Relaxed surfaces of SSr5Pd4 (P-4m2)

Miller indices refer to the conventional cell with roughly a = 4.3 Å, c = 14.9 Å. A slab's termination, or an adsorbate's site, needn't be the most stable one. Unless it was free, the lattice is the bulk crystal's, which may come from another functional.

A (001) slab (4 Pd, 1 S and 5 Sr atoms), relaxed in r2SCAN with the first 3 atoms held:
10
Lattice="4.3068 0 0 0 4.3068 0 0 0 27.3499" pbc="T T F"
Sr 0 2.153 13.485
Pd 2.153 0 14.245
Pd 2.153 2.153 15.964
Sr 0 0 7.664
Pd 2.153 2.153 8.514
Pd 0 2.153 10.149
Sr 2.153 0 10.924
Sr 0 0 16.71
Sr 2.153 2.153 19.485
S 0 0 19.651

A (001) slab (4 Pd, 1 S and 5 Sr atoms), relaxed in r2SCAN:
10
Lattice="4.3068 0 0 0 4.3068 0 0 0 27.7308" pbc="T T F"
Sr 0 2.153 7.671
Pd 2.153 0 8.515
Pd 2.153 2.153 10.171
Sr 0 0 10.919
S 0 0 13.865
Sr 2.153 2.153 13.865
Sr 0 0 16.812
Pd 2.153 2.153 17.56
Pd 0 2.153 19.215
Sr 2.153 0 20.06
